Relaxed surfaces of LiV3Sr6La2O16 (P-1)

Miller indices refer to the conventional cell with roughly a = 7.7 Å, b = 7.6 Å, c = 13.7 Å, alpha = 106.2°, beta = 106.4°, gamma = 90.0°. A slab's termination, or an adsorbate's site, needn't be the most stable one. Unless it was free, the lattice is the bulk crystal's, which may come from another functional.

A (001) slab with CH3 added as an adsorbate (CH3La4Li2O32Sr12V6, net moment 1 μB), relaxed in r2SCAN+U with the first 20 atoms held:
60
Lattice="7.5943 0 0 -0.0056 7.6046 0 0 0 26.4769" pbc="T T F"
O 2.838 4.757 6.453
O 2.839 0.954 6.812
O 6.652 0.954 6.766
O 6.633 4.757 6.869
Sr 1.155 2.971 7.004
Sr 4.523 2.967 6.956
Sr 1.153 6.543 6.956
Sr 4.521 6.54 7.005
V 6.638 0.953 8.483
V 6.629 4.748 8.653
O 0.9 0.94 8.817
V 2.846 0.959 8.797
O 4.785 0.974 8.799
O 2.859 2.795 8.848
O 6.631 2.866 8.753
O 4.824 4.732 8.843
O 0.847 4.775 8.841
O 6.63 6.646 8.756
O 2.824 6.722 8.852
Li 2.841 4.753 8.992
Sr 0.947 2.867 10.64
La 4.725 2.879 10.629
La 0.944 6.63 10.58
Sr 4.73 6.646 10.639
O 6.629 4.748 10.802
O 2.861 0.968 10.853
O 6.624 0.964 11.016
O 2.849 4.74 11.122
O 0.922 6.666 12.867
O 4.758 2.85 12.978
O 4.739 6.663 13.148
O 0.916 2.842 13.151
Sr 6.644 4.768 13.349
Sr 2.831 0.942 13.352
La 6.655 0.936 13.363
La 2.823 4.78 13.404
Li 0.936 6.66 14.873
O 0.925 1.007 15.189
O 4.748 0.985 15.19
O 6.605 2.839 15.197
V 0.937 2.851 15.225
O 2.87 2.867 15.176
O 0.952 4.7 15.184
O 4.733 4.728 15.192
O 2.89 6.637 15.191
V 4.74 6.662 15.238
O 6.58 6.682 15.18
V 4.739 2.854 15.425
Sr 2.77 0.891 16.936
Sr 6.706 4.828 16.933
Sr 6.703 0.893 16.974
Sr 2.776 4.811 16.977
O 0.951 2.855 17.2
O 4.727 2.858 17.192
O 4.741 6.657 17.2
O 0.925 6.661 17.847
C 0.805 6.629 19.241
H 0.34 5.697 19.618
H 0.185 7.452 19.647
H 1.776 6.707 19.763

A (001) slab with CH3 added as an adsorbate (CH3La4Li2O32Sr12V6, net moment 1 μB), relaxed in r2SCAN+U with the first 20 atoms held:
60
Lattice="7.5943 0 0 -0.0056 7.6046 0 0 0 26.4769" pbc="T T F"
O 2.838 4.757 6.453
O 2.839 0.954 6.812
O 6.652 0.954 6.766
O 6.633 4.757 6.869
Sr 1.155 2.971 7.004
Sr 4.523 2.967 6.956
Sr 1.153 6.543 6.956
Sr 4.521 6.54 7.005
V 6.638 0.953 8.483
V 6.629 4.748 8.653
O 0.9 0.94 8.817
V 2.846 0.959 8.797
O 4.785 0.974 8.799
O 2.859 2.795 8.848
O 6.631 2.866 8.753
O 4.824 4.732 8.843
O 0.847 4.775 8.841
O 6.63 6.646 8.756
O 2.824 6.722 8.852
Li 2.841 4.753 8.992
Sr 0.949 2.868 10.62
La 4.736 2.871 10.623
La 0.953 6.625 10.606
Sr 4.732 6.645 10.618
O 6.636 4.746 10.808
O 2.852 0.962 10.857
O 6.608 0.979 11.024
O 2.814 4.784 11.135
O 4.72 2.899 12.92
O 0.888 6.714 12.895
O 0.954 2.847 13.143
O 4.763 6.661 13.121
Sr 2.879 0.916 13.369
La 6.605 0.866 13.377
La 2.923 4.806 13.419
Sr 6.617 4.794 13.367
V 0.945 2.853 14.99
O 6.62 2.831 15.15
O 2.919 6.635 15.15
Li 0.948 6.662 15.15
O 4.756 0.99 15.204
O 2.876 2.873 15.202
O 4.758 4.726 15.236
O 6.579 6.685 15.161
O 0.942 1.084 15.313
O 0.961 4.628 15.299
V 4.751 6.664 15.302
V 4.756 2.853 15.551
Sr 2.723 0.785 17.028
Sr 6.78 4.934 17.025
Sr 6.783 0.789 17.072
Sr 2.719 4.932 17.072
O 4.746 6.67 17.214
O 4.778 2.842 17.274
O 0.955 6.654 17.551
O 0.941 2.856 17.744
C 0.741 2.882 19.124
H 0.083 2.07 19.497
H 0.278 3.822 19.488
H 1.676 2.781 19.703

A (001) slab with CH3 added as an adsorbate (CH3La4Li2O32Sr12V6, net moment 1 μB), relaxed in r2SCAN+U with the first 20 atoms held:
60
Lattice="7.5943 0 0 -0.0056 7.6046 0 0 0 26.4769" pbc="T T F"
O 2.838 4.757 6.453
O 2.839 0.954 6.812
O 6.652 0.954 6.766
O 6.633 4.757 6.869
Sr 1.155 2.971 7.004
Sr 4.523 2.967 6.956
Sr 1.153 6.543 6.956
Sr 4.521 6.54 7.005
V 6.638 0.953 8.483
V 6.629 4.748 8.653
O 0.9 0.94 8.817
V 2.846 0.959 8.797
O 4.785 0.974 8.799
O 2.859 2.795 8.848
O 6.631 2.866 8.753
O 4.824 4.732 8.843
O 0.847 4.775 8.841
O 6.63 6.646 8.756
O 2.824 6.722 8.852
Li 2.841 4.753 8.992
Sr 0.945 2.868 10.639
La 4.719 2.884 10.643
La 0.939 6.633 10.564
Sr 4.728 6.647 10.636
O 6.622 4.747 10.802
O 2.868 0.973 10.853
O 6.62 0.962 11.007
O 2.866 4.736 11.117
O 0.924 6.666 12.844
O 4.751 2.852 13.033
O 0.914 2.849 13.126
O 4.738 6.671 13.153
Sr 2.81 0.933 13.344
Sr 6.655 4.789 13.345
La 6.677 0.906 13.363
La 2.795 4.817 13.405
Li 0.938 6.666 14.901
O 4.725 0.945 15.148
O 2.86 2.888 15.145
O 0.934 1.019 15.152
O 6.601 2.822 15.164
V 0.929 2.855 15.202
O 0.927 4.694 15.157
O 4.746 4.771 15.155
O 2.818 6.625 15.212
V 4.733 6.667 15.231
O 6.637 6.704 15.197
V 4.733 2.857 15.337
Sr 2.75 0.879 16.905
Sr 6.713 4.843 16.909
Sr 6.708 0.888 16.952
Sr 2.758 4.817 16.952
O 4.719 2.858 17.1
O 0.943 2.855 17.17
O 4.73 6.647 17.163
O 0.915 6.658 17.869
C 0.868 6.647 19.266
H 0.297 5.793 19.679
H 1.867 6.585 19.736
H 0.397 7.552 19.695

A (001) slab with CH3 added as an adsorbate (CH3La4Li2O32Sr12V6, net moment 1 μB), relaxed in r2SCAN+U with the first 20 atoms held:
60
Lattice="7.5943 0 0 -0.0056 7.6046 0 0 0 26.4769" pbc="T T F"
O 2.838 4.757 6.453
O 2.839 0.954 6.812
O 6.652 0.954 6.766
O 6.633 4.757 6.869
Sr 1.155 2.971 7.004
Sr 4.523 2.967 6.956
Sr 1.153 6.543 6.956
Sr 4.521 6.54 7.005
V 6.638 0.953 8.483
V 6.629 4.748 8.653
O 0.9 0.94 8.817
V 2.846 0.959 8.797
O 4.785 0.974 8.799
O 2.859 2.795 8.848
O 6.631 2.866 8.753
O 4.824 4.732 8.843
O 0.847 4.775 8.841
O 6.63 6.646 8.756
O 2.824 6.722 8.852
Li 2.841 4.753 8.992
Sr 0.946 2.867 10.638
La 4.723 2.881 10.629
La 0.941 6.632 10.578
Sr 4.73 6.646 10.638
O 6.628 4.747 10.802
O 2.861 0.968 10.852
O 6.627 0.962 11.013
O 2.857 4.734 11.121
O 0.921 6.664 12.862
O 4.757 2.847 12.979
O 4.748 6.665 13.148
O 0.921 2.843 13.15
Sr 2.832 0.941 13.35
Sr 6.646 4.767 13.347
La 6.656 0.934 13.361
La 2.822 4.777 13.403
Li 0.935 6.66 14.876
O 0.922 1.005 15.186
O 4.755 0.984 15.19
V 0.937 2.849 15.228
O 6.607 2.842 15.194
O 2.87 2.861 15.179
O 0.956 4.699 15.186
O 4.73 4.726 15.189
O 2.892 6.641 15.184
V 4.742 6.66 15.234
O 6.583 6.676 15.186
V 4.74 2.853 15.425
Sr 2.774 0.888 16.931
Sr 6.708 4.825 16.936
Sr 6.701 0.893 16.975
Sr 2.779 4.813 16.975
O 0.946 2.851 17.201
O 4.731 2.855 17.19
O 4.734 6.658 17.201
O 0.926 6.652 17.834
C 0.865 6.651 19.233
H 0.291 5.799 19.646
H 1.859 6.597 19.712
H 0.387 7.558 19.651
